Relaxed surfaces of CsVN2 (Cmce)

Miller indices refer to the conventional cell with roughly a = 6.0 Å, b = 12.9 Å, c = 8.1 Å. A slab's termination, or an adsorbate's site, needn't be the most stable one. Unless it was free, the lattice is the bulk crystal's, which may come from another functional.

A (010) slab (8 Cs, 16 N and 8 V atoms), relaxed in r2SCAN:
32
Lattice="6.0344 0 0 0 8.4556 0 0 0 26.9797" pbc="T T F"
Cs 3.017 4.63 8.228
Cs 0 8.054 8.228
N 0 4.711 9.105
N 3.017 7.972 9.105
N 1.509 2.114 9.438
N 4.526 2.114 9.438
V 3.017 1.191 9.789
V 0 3.036 9.789
V 0 5.435 10.745
V 3.017 7.248 10.745
N 1.509 6.342 11.132
N 4.526 6.342 11.132
N 3.017 0.464 11.429
N 0 3.763 11.429
Cs 0 0.5 12.354
Cs 3.017 3.727 12.354
Cs 0 4.728 14.626
Cs 3.017 7.955 14.626
N 3.017 4.692 15.55
N 0 7.991 15.55
N 1.509 2.114 15.848
N 4.526 2.114 15.848
V 0 1.207 16.235
V 3.017 3.021 16.235
V 3.017 5.419 17.191
V 0 7.264 17.191
N 1.509 6.342 17.541
N 4.526 6.342 17.541
N 0 0.483 17.875
N 3.017 3.744 17.875
Cs 3.017 0.402 18.751
Cs 0 3.826 18.751
